Relaxed surfaces of Ti3Mo2ScC6 (R-3m)

Miller indices refer to the conventional cell with roughly a = 3.1 Å, c = 46.2 Å. A slab's termination, or an adsorbate's site, needn't be the most stable one. Unless it was free, the lattice is the bulk crystal's, which may come from another functional.

A (1 0 -1 10) slab (30 C, 10 Mo, 5 Sc and 15 Ti atoms), relaxed in r2SCAN:
60
Lattice="3.0648 0 0 0 17.7408 0 0 0 25.744" pbc="T T F"
C 0 4.801 7.791
Mo 1.532 10.491 7.842
C 0 11.931 7.788
Ti 1.532 13.442 8.073
C 0 14.944 8.111
C 0 3.395 8.248
Sc 0 7.128 8.249
Ti 1.532 16.436 8.342
C 0 0.262 8.373
Ti 1.532 1.691 8.569
C 0 9.518 8.941
Mo 1.532 4.666 9.072
C 1.532 6.723 9.694
Mo 0 11.62 9.993
C 1.532 13.174 10.122
Ti 0 14.705 10.291
C 1.532 16.229 10.386
Sc 1.532 8.834 10.513
Ti 0 0.032 10.57
C 1.532 1.555 10.674
Ti 0 3.027 10.993
C 1.532 4.551 11.115
Mo 0 6.111 11.175
C 1.532 10.973 11.372
C 0 8.076 12.033
Mo 1.532 12.944 12.296
C 0 14.486 12.415
Ti 1.532 16.011 12.526
C 0 17.548 12.694
Ti 1.532 1.324 12.872
Sc 0 10.194 12.872
C 0 2.84 13.05
Ti 1.532 4.377 13.218
C 0 5.903 13.329
Mo 1.532 7.444 13.448
C 0 12.312 13.711
C 1.532 9.415 14.372
Mo 0 14.277 14.569
C 1.532 15.837 14.629
Ti 0 17.361 14.751
C 1.532 1.092 15.07
Ti 0 2.615 15.174
Sc 1.532 11.554 15.231
C 1.532 4.159 15.358
Ti 0 5.683 15.453
C 1.532 7.214 15.622
Mo 0 8.768 15.751
C 1.532 13.665 16.05
Mo 1.532 15.722 16.672
C 0 10.87 16.803
Ti 1.532 0.956 17.175
C 0 2.385 17.371
Ti 1.532 3.953 17.402
Sc 0 13.26 17.495
C 0 16.993 17.496
C 0 5.444 17.633
Ti 1.532 6.946 17.671
Mo 1.532 9.897 17.902
C 0 8.457 17.956
C 0 15.587 17.953

A (1 0 -1 10) slab (30 C, 10 Mo, 5 Sc and 15 Ti atoms), relaxed in r2SCAN:
60
Lattice="3.0648 0 0 0 17.7408 0 0 0 27.0618" pbc="T T F"
C 0 17.311 7.445
Mo 0 1.081 8.488
C 1.532 2.669 8.481
Sc 1.532 16.155 8.714
Ti 0 4.139 8.766
C 1.532 5.664 8.81
Ti 0 7.143 9.05
C 1.532 8.702 9.07
Ti 0 10.13 9.313
C 1.532 11.803 9.318
Mo 0 13.111 9.658
C 1.532 0.429 9.809
C 0 15.206 10.153
Mo 1.532 2.402 10.788
C 0 3.933 10.841
Ti 1.532 5.434 11.009
C 0 6.947 11.114
Sc 0 17.297 11.209
Ti 1.532 8.457 11.282
C 0 9.983 11.373
Ti 1.532 11.475 11.571
C 0 13.018 11.639
Mo 1.532 14.584 11.686
C 0 1.71 12.083
C 1.532 16.524 12.653
Mo 0 3.707 13.016
C 1.532 5.227 13.175
Ti 0 6.732 13.28
C 1.532 8.271 13.399
Sc 1.532 0.929 13.531
Ti 0 9.799 13.531
C 1.532 11.327 13.663
Ti 0 12.866 13.782
C 1.532 14.371 13.887
Mo 0 15.891 14.046
C 1.532 3.074 14.409
C 0 0.147 14.979
Mo 1.532 5.014 15.376
C 0 6.58 15.423
Ti 1.532 8.123 15.49
C 0 9.615 15.689
Ti 1.532 11.141 15.779
Sc 0 2.301 15.853
C 0 12.651 15.947
Ti 1.532 14.164 16.052
C 0 15.665 16.221
Mo 1.532 17.196 16.274
C 0 4.393 16.908
C 1.532 1.428 17.252
Mo 0 6.487 17.404
C 1.532 7.795 17.744
Ti 0 9.468 17.749
C 1.532 10.896 17.992
Ti 0 12.455 18.012
Sc 1.532 3.443 18.348
C 1.532 13.934 18.252
Ti 0 15.459 18.295
Mo 0 0.777 18.573
C 1.532 16.929 18.581
C 0 2.287 19.617

A (10-14) slab (24 C, 8 Mo, 4 Sc and 12 Ti atoms), relaxed in r2SCAN:
48
Lattice="3.0648 0 0 0 15.7793 0 0 0 27.3022" pbc="T T F"
Mo 0 10.243 7.724
C 1.532 11.649 8.063
C 1.532 9.051 8.528
Ti 0 13.007 8.77
C 1.532 14.399 9.235
Sc 0 7.878 9.713
Ti 0 15.775 9.896
Mo 1.532 10.689 10.071
C 1.532 1.416 10.351
C 0 12.145 10.648
C 1.532 6.632 10.874
Ti 0 2.787 11.012
C 0 9.655 11.169
Ti 1.532 13.542 11.27
C 1.532 4.228 11.433
C 0 14.961 11.804
Mo 0 5.694 11.978
Ti 1.532 0.592 12.398
Sc 1.532 8.484 12.36
Mo 0 11.283 12.653
C 0 2.021 12.933
C 1.532 12.717 13.239
Ti 1.532 3.466 13.505
C 0 7.302 13.508
C 1.532 10.263 13.794
Ti 0 14.099 13.797
C 0 4.848 14.064
C 1.532 15.544 14.369
Mo 1.532 6.282 14.649
Ti 0 1.194 14.904
Sc 0 9.081 14.942
Mo 1.532 11.871 15.324
C 1.532 2.604 15.499
C 0 13.337 15.869
Ti 0 4.023 16.032
C 1.532 7.91 16.133
Ti 1.532 14.778 16.29
C 0 10.933 16.429
C 1.532 5.42 16.655
C 0 0.37 16.951
Mo 0 6.876 17.231
Ti 1.532 1.79 17.406
Sc 1.532 9.687 17.589
C 0 3.166 18.067
Ti 1.532 4.559 18.532
C 0 8.515 18.774
C 0 5.916 19.239
Mo 1.532 7.322 19.578

A (10-17) slab (30 C, 10 Mo, 5 Sc and 15 Ti atoms), relaxed in r2SCAN with the first 21 atoms held:
60
Lattice="3.0648 0 0 -1.5324 16.5776 0 0 0 27.5571" pbc="T T F"
C 1.532 1.493 11.669
Ti 0 2.988 12.021
C 1.532 4.472 12.377
Mo 0 11.584 12.374
Sc 1.532 8.785 12.548
Mo 0 5.985 12.721
C 1.532 13.097 12.718
Ti 0 14.582 13.074
C 1.532 16.076 13.426
C 1.532 10.772 13.655
Ti 1.532 0.992 13.779
C 0 7.789 13.902
C 0 2.484 14.131
Ti 1.532 3.979 14.483
C 0 5.464 14.839
Mo 1.532 12.575 14.836
Sc 0 9.776 15.01
Mo 1.532 6.977 15.183
C 0 14.089 15.18
Ti 1.532 15.573 15.536
C 1.532 0.49 15.888
Mo 0 9.772 7.641
Sc 1.532 6.687 7.687
C 1.532 11.198 7.762
Ti 0 12.668 8.271
C 1.532 14.123 8.516
C 1.532 8.712 8.682
C 0 5.785 8.876
Ti 0 15.588 8.968
C 0 0.492 9.209
Ti 1.532 1.941 9.659
C 0 3.44 9.873
Mo 1.532 10.592 9.917
Sc 0 7.772 10.103
Mo 1.532 4.925 10.179
C 0 12.115 10.259
Ti 1.532 13.593 10.657
C 0 15.088 10.975
C 0 9.767 11.201
Ti 0 0.001 11.359
C 1.532 6.782 11.426
Ti 0 2.004 16.183
C 0 11.774 16.216
C 1.532 8.817 16.399
C 1.532 3.471 16.578
Ti 0 4.966 16.89
Mo 0 13.593 17.203
C 1.532 6.433 17.294
Sc 1.532 10.75 17.617
Mo 0 7.948 17.655
C 1.532 15.036 17.75
Ti 1.532 0.111 17.908
C 0 1.475 18.339
C 1.532 13.788 18.494
Ti 1.532 2.991 18.586
C 0 9.768 18.923
C 0 4.405 19.034
Ti 1.532 5.864 19.284
C 0 7.29 19.799
Mo 1.532 8.715 19.924

A (1 0 -1 13) slab (30 C, 10 Mo, 5 Sc and 15 Ti atoms), relaxed in r2SCAN with the first 24 atoms held:
60
Lattice="3.0648 0 0 -1.5324 19.2028 0 0 0 25.2024" pbc="T T F"
Sc 0 15.292 10.815
C 0 17.496 11.376
Mo 1.532 12.631 11.701
C 0 8.018 11.836
Ti 1.532 9.553 11.793
C 0 11.08 11.756
C 0 4.952 11.92
Ti 1.532 6.485 11.878
C 0 1.891 12
Ti 1.532 3.417 11.963
Mo 1.532 0.34 12.055
C 1.532 14.677 12.38
Sc 1.532 16.881 12.941
C 1.532 19.086 13.502
Mo 0 14.22 13.826
Ti 0 11.143 13.918
C 1.532 12.669 13.882
C 1.532 6.542 14.045
Ti 0 8.075 14.004
C 1.532 9.608 13.962
C 1.532 3.48 14.126
Ti 0 5.006 14.089
Mo 0 1.929 14.181
C 0 16.266 14.505
C 0 8.042 7.481
C 0 4.911 7.571
C 0 1.858 7.665
Ti 1.532 3.355 7.732
Ti 1.532 6.35 7.657
Mo 1.532 9.383 7.697
C 1.532 18.047 7.69
Ti 1.532 0.37 7.802
Mo 0 16.635 7.933
C 1.532 11.371 8.047
Sc 1.532 13.481 8.682
C 1.532 15.838 9.176
Mo 0 11.003 9.588
C 1.532 6.42 9.715
C 1.532 9.437 9.693
C 1.532 3.374 9.797
Ti 0 4.91 9.801
Ti 0 7.932 9.751
C 1.532 0.334 9.871
Ti 0 1.863 9.872
Mo 1.532 17.984 9.928
C 0 13.082 10.186
Sc 0 18.473 15.098
C 1.532 1.457 15.731
Mo 1.532 15.913 15.932
Ti 1.532 9.692 16.039
Ti 1.532 12.757 15.972
Mo 1.532 3.588 16.147
C 0 11.202 16.112
C 0 14.296 16.116
Ti 1.532 6.668 16.19
C 0 8.11 16.208
C 0 4.977 16.721
C 1.532 17.662 16.729
Sc 0 1.233 17.176
C 0 3.625 17.417
